Relaxed point defects in Cs2GaAlSe4 (C2/c)

Each is one defect in a periodic cell, named by the atoms that it adds and removes. Nearby atoms may have rearranged, and its site needn't be the most stable one. Unless it was free, the lattice is the bulk crystal's, which may come from another functional.

Al in place of one Se atom (Al9Cs16Ga8Se31, charge +3), relaxed in r2SCAN:
64
Lattice="0 -11.1188 0 -11.1202 0 -0.0118 2.7818 0 -16.708" pbc="T T T"
Cs -0.866 -0.582 -15.439
Se -3.338 -9.159 -15.325
Se -0.501 -6.568 -15.323
Cs -3.232 -3.744 -15.296
Se -5.975 -0.695 -15.294
Cs -6.008 -6.547 -15.168
Cs 2.188 -9.221 -15.12
Se 1.842 -2.957 -14.666
Ga -7.029 -2.408 -14.136
Ga -2.038 -7.765 -13.862
Al -4.608 -10.448 -13.78
Al 0.653 -5.153 -13.78
Se -8.823 -6.41 -12.718
Se -5.817 -3.687 -12.702
Se -0.926 -3.886 -12.608
Se -6.236 -9.245 -12.546
Se -3.379 -6.316 -12.527
Ga 0.924 -2.362 -12.327
Se -3.127 -0.634 -12.312
Se -0.632 -9.075 -12.242
Al -0.511 -0.414 -11.908
Al -7.565 -4.828 -11.464
Ga -4.956 -7.623 -11.271
Al -2.343 -10.045 -10.715
Se -8.881 -3.109 -10.453
Cs -8.84 -8.895 -9.858
Cs -0.575 -6.172 -9.873
Se -6.288 -6.117 -9.912
Cs -3.417 -3.53 -9.879
Cs -6.165 -0.699 -9.906
Se -0.816 -0.352 -9.571
Se -3.773 -8.769 -9.486
Se -4.875 -2.066 -6.959
Se -7.634 -10.406 -6.904
Se 0.693 -7.603 -6.94
Se -2.077 -4.859 -6.89
Cs 0.67 -2.054 -6.662
Cs -7.659 -4.807 -6.621
Cs -2.121 -10.319 -6.467
Cs -4.949 -7.564 -6.455
Ga -9.052 -8.981 -5.475
Al -0.667 -6.234 -5.473
Ga -3.492 -3.429 -5.473
Al -6.237 -0.694 -5.501
Se -10.419 -10.461 -4.184
Se -4.892 -10.38 -4.168
Se -7.626 -7.586 -4.153
Se -4.865 -4.896 -4.166
Se 0.684 -4.789 -4.167
Se -2.026 -2.055 -4.178
Se -7.727 -2.032 -4.217
Se -2.13 -7.551 -4.143
Ga -0.666 -8.97 -2.895
Al -9.099 -6.245 -2.866
Ga -6.29 -3.437 -2.927
Al -3.497 -0.702 -2.904
Cs -7.65 -10.389 -1.845
Cs -4.846 -7.649 -1.813
Cs -2.082 -4.825 -1.768
Cs -10.414 -2.058 -1.808
Se -2.075 -10.425 -1.494
Se -7.703 -4.834 -1.465
Se -4.883 -2.071 -1.462
Se -10.453 -7.603 -1.378

Al in place of one Se atom (Al9Cs16Ga8Se31, charge +5), relaxed in r2SCAN:
64
Lattice="0 -11.1188 0 -11.1202 0 -0.0118 2.7818 0 -16.708" pbc="T T T"
Se 2.082 -3.499 -15.371
Se -3.448 -9.044 -15.282
Se -0.702 -6.246 -15.29
Se -6.26 -0.738 -15.211
Cs 2.039 -9.018 -14.918
Cs -6.271 -6.26 -14.923
Cs -3.493 -3.489 -14.916
Cs -0.673 -0.718 -14.914
Al 0.72 -4.849 -13.897
Al -4.833 -10.425 -13.829
Ga -2.08 -7.647 -13.812
Ga -7.704 -2.17 -13.825
Se -6.319 -9.067 -12.59
Se 2.07 -6.295 -12.587
Se -3.519 -6.201 -12.577
Se -6.222 -3.538 -12.557
Se -0.74 -3.485 -12.617
Se -3.461 -0.75 -12.561
Se 2.061 -0.655 -12.57
Se -0.641 -9.068 -12.548
Al -2.112 -10.417 -11.263
Ga -4.876 -7.687 -11.287
Al -7.697 -4.875 -11.271
Ga 0.693 -2.122 -11.28
Cs -9.031 -9.02 -10.289
Cs -0.741 -6.232 -10.329
Cs -3.434 -3.488 -10.306
Cs -6.276 -0.73 -10.292
Se -6.308 -6.286 -9.853
Se -3.501 -9.068 -9.804
Se -9.044 -3.492 -9.804
Se -0.697 -0.683 -9.845
Se 0.496 -7.438 -7.208
Se -4.72 -2.231 -7.196
Cs -2.079 -10.418 -6.95
Cs -4.693 -7.452 -6.997
Se -2.085 -4.856 -6.954
Cs -7.634 -4.843 -6.953
Cs 0.499 -2.263 -6.959
Ga -9.621 -8.446 -5.482
Al -0.756 -6.173 -5.516
Ga -3.418 -3.52 -5.517
Al -5.636 -1.297 -5.379
Se -10.138 -10.474 -4.416
Se -5.121 -10.366 -4.351
Se -7.6 -7.901 -4.375
Se -7.697 -1.797 -4.397
Se -2.12 -7.695 -4.283
Se -10.327 -4.873 -4.272
Se -4.947 -4.888 -4.264
Al -7.65 -10.429 -4.245
Se -2.113 -1.955 -4.245
Ga -0.74 -8.903 -2.81
Al -9.095 -6.268 -2.848
Ga -6.155 -3.504 -2.794
Al -3.503 -0.727 -2.813
Cs -2.108 -4.85 -1.596
Se -2.082 -10.422 -1.53
Cs -4.836 -7.638 -1.488
Se -7.647 -4.892 -1.537
Cs -10.431 -2.121 -1.531
Se -10.301 -7.754 -1.437
Se -5.01 -1.928 -1.418
Cs -7.721 -10.427 -1.066

Al in place of one Se atom (Al9Cs16Ga8Se31, charge -1), relaxed in r2SCAN:
64
Lattice="0 -11.1188 0 -11.1202 0 -0.0118 2.7818 0 -16.708" pbc="T T T"
Se 2.259 -3.69 -15.424
Se -5.951 -0.89 -15.367
Se -3.519 -8.977 -15.299
Cs 1.867 -8.682 -15.17
Se -0.776 -6.149 -15.166
Cs -0.923 -0.521 -15.15
Cs -6.233 -6.285 -14.954
Cs -3.407 -3.53 -14.883
Al -4.835 -10.489 -13.914
Al 0.794 -4.748 -13.858
Ga -7.593 -2.167 -13.795
Ga -2.157 -7.642 -13.744
Al 1.951 -0.422 -12.965
Se -6.414 -9.216 -12.612
Se -0.478 -3.176 -12.615
Se -0.679 -9.067 -12.502
Se 2.045 -6.272 -12.494
Se -3.455 -0.72 -12.512
Se -3.6 -6.24 -12.446
Se -6.105 -3.667 -12.448
Ga -4.971 -7.804 -11.212
Al -7.656 -4.903 -11.158
Al -2.105 -10.435 -11.146
Ga 1.075 -1.842 -11.085
Cs -0.692 -6.175 -10.158
Cs -3.31 -3.395 -10.112
Cs -6.321 -0.839 -10.122
Cs -9.113 -9.066 -10.046
Se -6.373 -6.434 -9.753
Se -3.552 -9.109 -9.723
Se -0.768 -0.66 -9.66
Se -8.991 -3.607 -9.614
Se 0.674 -7.629 -6.964
Se -4.869 -2.077 -6.976
Se -7.632 -10.44 -6.934
Se -2.075 -4.879 -6.925
Cs -4.871 -7.67 -6.678
Cs 0.675 -2.109 -6.675
Cs -2.091 -10.396 -6.621
Cs -7.604 -4.887 -6.619
Ga -9.049 -9.012 -5.51
Al -0.671 -6.256 -5.496
Ga -3.484 -3.451 -5.5
Al -6.237 -0.715 -5.51
Se -10.411 -10.494 -4.203
Se -4.882 -10.392 -4.184
Se -7.588 -7.638 -4.188
Se -2.141 -7.598 -4.186
Se -4.845 -4.936 -4.192
Se 0.695 -4.822 -4.176
Se -7.701 -2.065 -4.204
Se -2.031 -2.075 -4.175
Ga -0.671 -9.007 -2.916
Al -9.044 -6.267 -2.894
Ga -6.239 -3.461 -2.909
Al -3.503 -0.719 -2.889
Cs -7.649 -10.41 -1.715
Cs -4.871 -7.62 -1.676
Cs -2.109 -4.846 -1.698
Cs -10.391 -2.089 -1.648
Se -2.096 -10.424 -1.493
Se -7.634 -4.887 -1.475
Se -10.398 -7.645 -1.448
Se -4.858 -2.094 -1.43

Al in place of one Se atom (Al9Cs16Ga8Se31, charge +2, atomic moments summing to 0.5 μB), loosely relaxed in r2SCAN:
64
Lattice="0 -11.1188 0 -11.1202 0 -0.0118 2.7818 0 -16.708" pbc="T T T"
Cs -0.862 -0.604 -15.425
Se -3.318 -9.108 -15.343
Se -0.507 -6.553 -15.328
Se -5.836 -0.764 -15.297
Cs -3.333 -3.664 -15.216
Cs 2.235 -9.275 -15.058
Cs -6.077 -6.446 -15.103
Se 1.817 -3.056 -14.723
Al -4.603 -10.44 -13.852
Ga -2.027 -7.742 -13.864
Al 0.65 -5.095 -13.815
Ga -7.221 -1.962 -13.666
Se -8.878 -6.409 -12.687
Se -5.869 -3.659 -12.691
Se -6.211 -9.252 -12.558
Se -0.961 -3.878 -12.597
Se -3.385 -6.316 -12.516
Ga 0.962 -2.374 -12.439
Se -0.621 -9.086 -12.259
Se -3.112 -0.617 -12.337
Al -0.501 -0.46 -11.93
Al -7.567 -4.818 -11.471
Ga -4.955 -7.634 -11.266
Al -2.319 -10.054 -10.741
Se -8.957 -3.153 -10.451
Cs -6.19 -0.763 -9.991
Cs -8.84 -8.945 -9.921
Se -6.328 -6.17 -9.901
Cs -0.503 -6.138 -9.931
Cs -3.453 -3.581 -9.949
Se -0.797 -0.364 -9.586
Se -3.753 -8.794 -9.494
Se -4.863 -2.066 -6.968
Se -7.628 -10.418 -6.915
Se 0.694 -7.614 -6.944
Se -2.063 -4.864 -6.904
Cs -7.657 -4.811 -6.652
Cs 0.676 -2.063 -6.691
Cs -2.113 -10.325 -6.488
Cs -4.945 -7.574 -6.486
Ga -9.05 -8.998 -5.483
Al -0.66 -6.236 -5.477
Ga -3.475 -3.432 -5.486
Al -6.232 -0.702 -5.507
Se -10.414 -10.475 -4.179
Se -4.886 -10.386 -4.173
Se -7.622 -7.597 -4.167
Se -4.855 -4.902 -4.186
Se 0.694 -4.794 -4.166
Se -2.01 -2.062 -4.178
Se -7.724 -2.039 -4.221
Se -2.124 -7.558 -4.15
Ga -0.66 -8.975 -2.893
Al -9.089 -6.257 -2.868
Ga -6.28 -3.447 -2.937
Al -3.488 -0.71 -2.908
Cs -7.643 -10.386 -1.812
Cs -4.845 -7.642 -1.794
Cs -2.085 -4.82 -1.723
Cs -10.386 -2.08 -1.702
Se -2.071 -10.429 -1.496
Se -7.672 -4.86 -1.479
Se -4.876 -2.083 -1.473
Se -10.441 -7.612 -1.378

Al in place of one Se atom (Al9Cs16Ga8Se31, charge +4, atomic moments summing to 0.4 μB), loosely relaxed in r2SCAN:
64
Lattice="0 -11.1188 0 -11.1202 0 -0.0118 2.7818 0 -16.708" pbc="T T T"
Se 2.088 -3.499 -15.379
Se -3.458 -9.043 -15.317
Se -0.7 -6.247 -15.277
Se -6.258 -0.72 -15.226
Cs 2.045 -9.022 -14.925
Cs -6.266 -6.261 -14.924
Cs -3.498 -3.479 -14.929
Cs -0.68 -0.709 -14.92
Al 0.729 -4.842 -13.897
Al -4.831 -10.41 -13.849
Ga -2.099 -7.665 -13.829
Ga -7.695 -2.156 -13.844
Se -6.32 -9.064 -12.583
Se 2.073 -6.287 -12.572
Se -3.517 -6.207 -12.573
Se -0.734 -3.483 -12.606
Se -3.47 -0.74 -12.56
Se 2.07 -0.652 -12.56
Se -0.651 -9.069 -12.542
Se -6.224 -3.524 -12.55
Ga -4.868 -7.694 -11.273
Al -7.699 -4.859 -11.256
Ga 0.706 -2.125 -11.267
Al -2.126 -10.408 -11.249
Cs -9.038 -9.017 -10.265
Cs -0.745 -6.227 -10.294
Cs -3.434 -3.49 -10.287
Cs -6.272 -0.726 -10.256
Se -3.495 -9.061 -9.766
Se -6.303 -6.28 -9.849
Se -9.046 -3.494 -9.77
Se -0.704 -0.685 -9.843
Se 0.507 -7.444 -7.198
Se -4.722 -2.219 -7.178
Se -2.091 -4.863 -6.953
Cs -2.084 -10.423 -6.907
Cs -4.728 -7.494 -6.935
Cs -7.635 -4.847 -6.912
Cs 0.523 -2.244 -6.917
Ga -9.572 -8.494 -5.499
Al -0.754 -6.179 -5.51
Ga -3.422 -3.516 -5.498
Al -5.748 -1.196 -5.452
Al -7.669 -10.434 -4.599
Se -10.231 -10.455 -4.368
Se -5.038 -10.393 -4.307
Se -7.623 -7.825 -4.334
Se -2.106 -7.691 -4.264
Se -10.348 -4.872 -4.255
Se -4.937 -4.895 -4.25
Se -7.683 -1.896 -4.338
Se -2.083 -1.986 -4.231
Al -9.081 -6.279 -2.853
Ga -0.702 -8.951 -2.828
Ga -6.187 -3.48 -2.818
Al -3.504 -0.727 -2.835
Cs -2.102 -4.85 -1.61
Cs -10.44 -2.124 -1.559
Se -2.079 -10.434 -1.525
Cs -4.834 -7.637 -1.53
Se -7.649 -4.891 -1.529
Se -10.316 -7.74 -1.434
Se -4.977 -1.958 -1.419
Cs -7.679 -10.43 -1.158

Al in place of one Se atom (Al9Cs16Ga8Se31, charge -2, atomic moments summing to 0.3 μB), relaxed in r2SCAN:
64
Lattice="0 -11.1188 0 -11.1202 0 -0.0118 2.7818 0 -16.708" pbc="T T T"
Se -3.449 -9.029 -15.352
Se 2.089 -3.577 -15.383
Se -6.09 -0.735 -15.354
Se -0.693 -6.281 -15.268
Cs 2.028 -8.875 -15.078
Cs -0.666 -0.768 -14.973
Cs -6.279 -6.213 -14.95
Cs -3.508 -3.449 -14.924
Al -4.82 -10.425 -13.932
Al 0.714 -4.831 -13.88
Ga -2.102 -7.689 -13.785
Ga -7.815 -1.946 -13.708
Se -6.274 -9.073 -12.584
Se -9.029 -6.282 -12.556
Se -3.53 -6.165 -12.564
Se -0.748 -3.534 -12.56
Se -0.606 -9.139 -12.538
Se -6.193 -3.558 -12.525
Se -3.466 -0.695 -12.543
Al 1.992 -0.197 -12.52
Ga -4.845 -7.678 -11.262
Ga 0.852 -2.001 -11.291
Al -2.083 -10.449 -11.164
Al -7.661 -4.849 -11.204
Cs -0.709 -6.249 -10.193
Cs -6.327 -0.773 -10.176
Cs -3.446 -3.442 -10.148
Cs -8.946 -8.834 -9.999
Se -3.454 -9.007 -9.757
Se -6.251 -6.29 -9.791
Se -9.063 -3.653 -9.665
Se -0.884 -0.765 -9.679
Se -4.882 -2.073 -6.966
Se -7.637 -10.43 -6.919
Se 0.661 -7.63 -6.938
Se -2.089 -4.881 -6.915
Cs 0.666 -2.107 -6.768
Cs -2.096 -10.408 -6.666
Cs -4.872 -7.658 -6.72
Cs -7.62 -4.871 -6.674
Ga -9.057 -9.011 -5.493
Al -0.686 -6.253 -5.481
Ga -3.494 -3.446 -5.493
Al -6.243 -0.711 -5.5
Se -10.418 -10.502 -4.194
Se -4.88 -10.392 -4.179
Se -7.593 -7.626 -4.186
Se -2.151 -7.607 -4.178
Se -4.855 -4.932 -4.184
Se 0.684 -4.81 -4.175
Se -7.713 -2.055 -4.196
Se -2.035 -2.074 -4.167
Ga -0.68 -9.016 -2.907
Al -9.057 -6.26 -2.894
Ga -6.245 -3.451 -2.905
Al -3.501 -0.714 -2.876
Cs -7.652 -10.406 -1.688
Cs -2.116 -4.856 -1.669
Cs -4.856 -7.646 -1.648
Cs -10.401 -2.096 -1.588
Se -2.096 -10.429 -1.472
Se -7.646 -4.879 -1.476
Se -10.417 -7.635 -1.446
Se -4.874 -2.078 -1.423

Al in place of one Cs atom (Al9Cs15Ga8Se32, charge +2), relaxed in r2SCAN:
64
Lattice="0 -11.1188 0 -11.1202 0 -0.0118 2.7818 0 -16.708" pbc="T T T"
Se -3.469 -9.056 -15.444
Se 2.076 -3.482 -15.439
Se -0.687 -6.248 -15.271
Se -6.256 -0.681 -15.279
Cs 2.178 -8.925 -15.216
Cs -3.625 -3.608 -15.234
Cs -0.687 -0.707 -15.108
Al -4.806 -10.376 -13.99
Ga -2.126 -7.722 -13.986
Al 0.76 -4.818 -13.98
Ga -7.711 -2.141 -13.988
Se -6.251 -8.849 -12.617
Se -8.845 -6.256 -12.605
Al -6.242 -6.267 -12.594
Se -3.67 -6.244 -12.601
Se -6.241 -3.677 -12.59
Se -0.697 -3.587 -12.572
Se -8.959 -0.681 -12.569
Se -0.69 -8.967 -12.538
Se -3.572 -0.677 -12.549
Al -2.075 -10.445 -11.294
Ga 0.676 -2.086 -11.31
Ga -4.601 -7.908 -11.099
Al -7.863 -4.648 -11.099
Cs -9.107 -9.117 -10.001
Se -6.28 -6.255 -10.029
Cs -0.696 -6.25 -9.976
Cs -3.379 -3.385 -10.005
Cs -6.274 -0.711 -9.982
Se -0.702 -0.691 -9.879
Se -9.13 -3.384 -9.661
Se -3.353 -9.159 -9.63
Se -7.616 -10.415 -6.971
Se 0.689 -7.638 -7.031
Se -2.083 -4.865 -6.97
Se -4.848 -2.058 -7.025
Cs -4.879 -7.653 -6.582
Cs -7.625 -4.84 -6.591
Cs 0.656 -2.072 -6.555
Cs -2.051 -10.442 -6.519
Al -0.672 -6.268 -5.554
Ga -9.048 -9.001 -5.537
Ga -3.487 -3.44 -5.519
Al -6.215 -0.699 -5.545
Se -7.68 -2.041 -4.253
Se -10.408 -10.467 -4.224
Se -4.868 -10.395 -4.205
Se -7.603 -7.616 -4.235
Se -2.129 -7.614 -4.248
Se -4.852 -4.91 -4.228
Se 0.694 -4.834 -4.25
Se -2.051 -2.077 -4.174
Ga -0.658 -8.974 -2.912
Al -9.066 -6.264 -2.923
Ga -6.247 -3.446 -2.928
Al -3.508 -0.71 -2.871
Cs -7.676 -10.383 -1.83
Cs -4.87 -7.626 -1.819
Cs -2.072 -4.881 -1.825
Cs -10.374 -2.122 -1.821
Se -2.081 -10.417 -1.489
Se -7.66 -4.871 -1.536
Se -10.413 -7.607 -1.449
Se -4.881 -2.073 -1.416

Al in place of one Cs atom (Al9Cs15Ga8Se32, charge +1, atomic moments summing to 0.5 μB), loosely relaxed in r2SCAN:
64
Lattice="0 -11.1188 0 -11.1202 0 -0.0118 2.7818 0 -16.708" pbc="T T T"
Se -3.464 -9.06 -15.387
Se 2.064 -3.472 -15.383
Se -0.694 -6.245 -15.286
Se -6.253 -0.683 -15.292
Cs -3.703 -3.683 -15.165
Cs 2.261 -8.839 -15.136
Cs -0.68 -0.7 -15.093
Al -4.801 -10.42 -13.943
Ga -2.091 -7.716 -13.929
Al 0.711 -4.812 -13.934
Ga -7.708 -2.105 -13.935
Al -6.238 -6.272 -12.903
Se -0.746 -3.522 -12.572
Se -3.504 -0.728 -12.556
Se -9.015 -0.634 -12.57
Se -6.232 -9.011 -12.545
Se -0.641 -9.029 -12.545
Se -3.517 -6.263 -12.526
Se -9.001 -6.227 -12.539
Se -6.268 -3.53 -12.523
Al -2.062 -10.455 -11.28
Ga 0.672 -2.077 -11.292
Ga -4.618 -7.898 -11.152
Al -7.846 -4.672 -11.148
Se -6.263 -6.255 -10.106
Cs -9.078 -9.086 -10.043
Cs -0.697 -6.249 -10.028
Cs -3.404 -3.409 -10.042
Cs -6.274 -0.708 -10.034
Se -0.697 -0.688 -9.834
Se -9.118 -3.395 -9.678
Se -3.357 -9.154 -9.65
Se -7.616 -10.415 -6.967
Se 0.685 -7.64 -7.018
Se -2.084 -4.861 -6.96
Se -4.853 -2.057 -7.008
Cs -4.883 -7.651 -6.63
Cs -7.62 -4.841 -6.627
Cs 0.652 -2.075 -6.579
Cs -2.056 -10.44 -6.54
Ga -9.048 -9.006 -5.534
Al -0.677 -6.267 -5.549
Ga -3.485 -3.438 -5.51
Al -6.219 -0.693 -5.537
Se -2.142 -7.616 -4.254
Se 0.691 -4.822 -4.258
Se -7.689 -2.044 -4.257
Se -10.41 -10.479 -4.229
Se -4.866 -10.385 -4.205
Se -7.59 -7.616 -4.247
Se -4.856 -4.919 -4.235
Se -2.043 -2.073 -4.168
Al -9.064 -6.264 -2.95
Ga -0.661 -8.977 -2.927
Ga -6.247 -3.448 -2.939
Al -3.511 -0.709 -2.873
Cs -7.68 -10.381 -1.797
Cs -4.871 -7.627 -1.784
Cs -2.072 -4.881 -1.79
Cs -10.378 -2.121 -1.786
Se -7.662 -4.877 -1.556
Se -2.077 -10.414 -1.502
Se -10.409 -7.607 -1.477
Se -4.886 -2.08 -1.425
